Relaxed surfaces of Y3SnN (P63/mmc)

Miller indices refer to the conventional cell with roughly a = 6.5 Å, c = 5.7 Å. A slab's termination, or an adsorbate's site, needn't be the most stable one. Unless it was free, the lattice is the bulk crystal's, which may come from another functional.

A (10-10) slab (4 N, 4 Sn and 12 Y atoms, net moment 3.4 μB), relaxed in r2SCAN:
20
Lattice="5.7809 0 0 0 6.7234 0 0 0 25.0044" pbc="T T F"
Y 4.336 0 7.707
Sn 4.336 3.362 7.826
Y 1.445 1.629 8.602
Y 1.445 5.094 8.602
N 2.899 0 9.551
N 5.772 0 9.551
Y 4.336 1.632 10.576
Y 4.336 5.092 10.576
Y 1.445 0 11.456
Sn 1.445 3.362 11.511
Sn 4.336 0 13.493
Y 4.336 3.362 13.548
Y 1.445 1.73 14.428
Y 1.445 4.993 14.428
N 0.009 3.362 15.453
N 2.882 3.362 15.453
Y 4.336 1.732 16.402
Y 4.336 4.991 16.402
Sn 1.445 0 17.179
Y 1.445 3.362 17.297

A (11-20) slab (8 N, 8 Sn and 24 Y atoms, net moment 6.2 μB), relaxed in r2SCAN:
40
Lattice="5.7809 0 0 0 11.6453 0 0 0 28.6544" pbc="T T F"
Y 4.336 0.987 7.751
Y 1.445 10.658 7.751
N 0 0 9.327
N 2.89 0 9.327
Y 1.445 1.89 9.297
Y 4.336 9.755 9.297
Sn 4.336 3.73 9.438
Sn 1.445 7.915 9.438
Y 1.445 4.941 10.89
Y 4.336 6.704 10.89
Y 4.336 0.889 11.02
Y 1.445 10.756 11.02
Y 4.336 3.927 12.627
N 0 5.823 12.576
N 2.89 5.823 12.576
Y 1.445 7.719 12.627
Sn 1.445 1.946 12.67
Sn 4.336 9.699 12.67
Y 1.445 4.864 14.214
Y 4.336 6.781 14.214
Y 4.336 0.959 14.441
Y 1.445 10.687 14.441
Y 1.445 1.896 16.028
Sn 4.336 3.876 15.985
Sn 1.445 7.769 15.985
Y 4.336 9.749 16.028
N 0 0 16.078
N 2.89 0 16.078
Y 1.445 4.934 17.634
Y 4.336 6.712 17.634
Y 4.336 0.882 17.764
Y 1.445 10.764 17.764
Sn 1.445 2.093 19.216
Sn 4.336 9.553 19.216
N 0 5.823 19.328
N 2.89 5.823 19.328
Y 4.336 3.933 19.357
Y 1.445 7.713 19.357
Y 1.445 4.835 20.904
Y 4.336 6.81 20.904

A (21-30) slab (10 N, 10 Sn and 30 Y atoms, net moment 6.7 μB), relaxed in r2SCAN:
50
Lattice="5.7809 0 0 0 17.7885 0 0 0 27.6701" pbc="T T F"
Y 4.336 0.695 7.729
Y 1.445 16.542 8.098
Sn 4.336 3.756 8.882
Y 1.445 1.882 9.079
N 2.893 0.027 9.456
N 5.779 0.027 9.456
Y 4.336 6.968 9.84
Y 4.336 15.936 9.781
Y 1.445 5.147 10.149
Sn 1.445 14.163 10.309
Y 4.336 1.221 10.952
Sn 4.336 10.072 11.056
Y 1.445 8.213 11.203
Y 1.445 17.246 11.281
N 2.897 6.362 11.592
N 5.775 6.362 11.592
Y 4.336 4.488 12.02
Y 4.336 13.261 12.001
Y 1.445 11.505 12.344
Sn 1.445 2.57 12.37
Y 4.336 7.561 13.072
Sn 4.336 16.531 13.131
Y 1.445 5.74 13.381
Y 1.445 14.57 13.484
N 0 12.706 13.835
N 2.89 12.706 13.835
Y 4.336 10.842 14.186
Y 4.336 1.884 14.289
Sn 1.445 8.881 14.539
Y 1.445 0.063 14.598
Sn 4.336 5.053 15.3
Y 4.336 13.907 15.326
Y 1.445 3.135 15.65
Y 1.445 12.151 15.669
N 0.006 1.262 16.078
N 2.884 1.262 16.078
Y 4.336 8.166 16.389
Y 4.336 17.199 16.467
Sn 1.445 15.34 16.614
Y 1.445 6.402 16.718
Sn 4.336 11.249 17.361
Y 4.336 2.477 17.521
Y 1.445 0.655 17.83
Y 1.445 9.477 17.889
N 0.002 7.597 18.214
N 2.888 7.597 18.214
Y 4.336 5.742 18.591
Sn 1.445 3.867 18.789
Y 4.336 8.87 19.572
Y 1.445 6.929 19.941

A (30-31) slab (12 N, 12 Sn and 36 Y atoms, net moment 9.7 μB), relaxed in r2SCAN with the first 25 atoms held:
60
Lattice="6.7234 0 0 3.3617 18.294 0 0 0 25.8797" pbc="T T F"
N 6.723 2.74 10.87
Sn 3.362 10.208 11.33
Y 1.635 7.151 11.355
Y 5.089 7.151 11.355
Y 6.723 10.191 11.381
N 6.723 5.48 11.79
Sn 3.362 0.752 12.25
Y 6.723 0.769 12.199
Y 1.635 3.81 12.225
Y 5.089 3.81 12.225
N 6.723 8.22 12.71
Y 5.089 12.631 13.195
Y 8.358 12.631 13.195
Sn 3.362 15.688 13.17
Y 6.723 15.671 13.22
N 6.723 10.961 13.63
Y 6.723 6.25 14.039
Sn 3.362 6.233 14.09
Y 5.089 9.29 14.065
Y 8.358 9.29 14.065
N 6.723 13.701 14.55
Sn 6.723 2.875 15.01
Y 5.089 18.111 15.035
Y 8.358 18.111 15.035
Y 3.362 2.858 15.06
Y 4.948 14.398 7.673
Y 8.499 14.398 7.673
Y 3.362 17.467 7.734
Sn 6.723 17.418 7.827
N 3.362 12.698 8.118
Y 3.362 7.817 8.436
Y 4.964 11.039 8.468
Y 8.483 11.039 8.468
Sn 6.723 8.204 8.742
N 3.362 15.488 9.046
Y 1.608 1.693 9.469
Y 5.115 1.693 9.469
Y 6.723 4.803 9.492
Sn 3.362 4.683 9.589
N 3.362 18.265 9.919
Y 3.362 13.509 10.386
Sn 6.723 13.526 10.377
Y 4.99 16.583 10.43
Y 8.457 16.583 10.43
N 6.723 16.446 15.518
Sn 3.362 11.784 15.81
Y 6.723 11.628 15.923
Y 5.113 14.73 15.954
Y 8.334 14.73 15.954
N 3.362 0.893 16.401
Sn 6.723 8.269 16.643
Y 1.799 5.463 17.141
Y 4.925 5.463 17.141
Y 3.362 8.691 17.201
N 3.362 3.667 17.282
Sn 3.362 17.264 17.625
Y 6.723 17.22 17.722
Y 1.771 2.013 17.761
Y 4.952 2.013 17.761
N 3.362 6.718 17.808
